Relaxed structures from a DFT study of the gas-phase oxidative addition Ir(MeCp) + CH3OH → IrH(CH3O)(MeCp)

They can include metastable forms and fragments. Learned potentials proposed many of the starting structures.

A free molecule (7 C, 11 H, 1 Ir and 1 O atoms, singlet), relaxed in ωB97X-D3(BJ):
20
pbc="F F F"
Ir -0.027 0.17 -0.614
C 0.388 0.182 2.576
H -0.12 -0.02 3.533
H 1.249 -0.497 2.493
H 0.763 1.215 2.591
C -0.557 -0.02 1.432
C -0.907 -1.308 0.836
H -0.451 -2.264 1.092
C -1.839 -1.075 -0.181
H -2.244 -1.818 -0.869
C -2.111 0.357 -0.229
H -2.809 0.848 -0.906
C -1.395 0.98 0.836
H -1.405 2.038 1.092
C 2.2 -0.042 -2.551
H 1.735 0.612 -3.309
H 2.881 0.575 -1.939
H 2.802 -0.805 -3.076
O 1.23 -0.702 -1.761
H 0.618 1.573 -1.045

The reactants' complex (7 C, 11 H, 1 Ir and 1 O atoms, triplet), relaxed in ωB97X-D3(BJ):
20
pbc="F F F"
Ir -0.551 -0.7 -1.065
C 0.371 1.369 1.547
H 0.027 1.764 2.518
H 0.555 2.229 0.885
H 1.328 0.853 1.72
C -0.649 0.439 0.954
C -1.737 0.819 0.108
H -1.962 1.834 -0.218
C -2.49 -0.364 -0.217
H -3.414 -0.4 -0.792
C -1.862 -1.477 0.452
H -2.226 -2.504 0.464
C -0.734 -0.97 1.184
H -0.065 -1.552 1.818
C 2.438 -0.003 -1.322
H 3.326 0.114 -1.963
H 2.636 -0.713 -0.505
H 2.155 0.967 -0.897
O 1.32 -0.438 -2.112
H 1.536 -1.265 -2.56
